Relaxed structures: P63/mmc Ti(0001) on C2/m Al2O3(100)

9 cells of Ti(0001) on 4 of Al2O3(100), with [11-20] along [010]; the film is strained by +1.9% and −4.5% in the plane and +0.4% along its normal. The learned potential PET-MAD placed the film on the substrate, for up to three pairs of terminations. DFT then relaxed up to 6 Å on each side of the interface, with the rest of the substrate held and the rest of the film rigid, and the same atoms of each slab alone.

The strained slab of P63/mmc Ti(0001) alone (Ti45), relaxed in r2SCAN+rVV10:
45
Lattice="2.9028 0 0 0 22.4388 0 0 0 22.4" pbc="T T F"
Ti 1.525 1.942 6.657
Ti 0.239 4.437 6.654
Ti 1.848 6.928 6.656
Ti 0.559 9.422 6.654
Ti 2.171 11.915 6.655
Ti 0.881 14.409 6.654
Ti 2.491 16.901 6.657
Ti 1.201 19.395 6.655
Ti 2.815 21.89 6.654
Ti 0.153 1.129 8.828
Ti 1.767 3.622 8.826
Ti 0.474 6.115 8.828
Ti 2.088 8.608 8.825
Ti 0.796 11.101 8.827
Ti 2.409 13.595 8.826
Ti 1.117 16.087 8.828
Ti 2.73 18.581 8.826
Ti 1.441 21.074 8.825
Ti 1.492 1.935 11.201
Ti 0.202 4.428 11.201
Ti 1.815 6.922 11.201
Ti 0.524 9.415 11.201
Ti 2.137 11.908 11.201
Ti 0.847 14.401 11.201
Ti 2.46 16.894 11.201
Ti 1.169 19.388 11.201
Ti 2.782 21.881 11.201
Ti 0.14 1.147 13.563
Ti 1.753 3.64 13.563
Ti 0.463 6.133 13.563
Ti 2.075 8.626 13.563
Ti 0.785 11.12 13.563
Ti 2.398 13.613 13.563
Ti 1.107 16.106 13.563
Ti 2.72 18.599 13.563
Ti 1.43 21.092 13.563
Ti 1.532 1.949 15.752
Ti 0.242 4.442 15.752
Ti 1.855 6.935 15.752
Ti 0.565 9.428 15.752
Ti 2.177 11.921 15.752
Ti 0.887 14.415 15.752
Ti 2.5 16.908 15.752
Ti 1.21 19.401 15.752
Ti 2.822 21.894 15.752
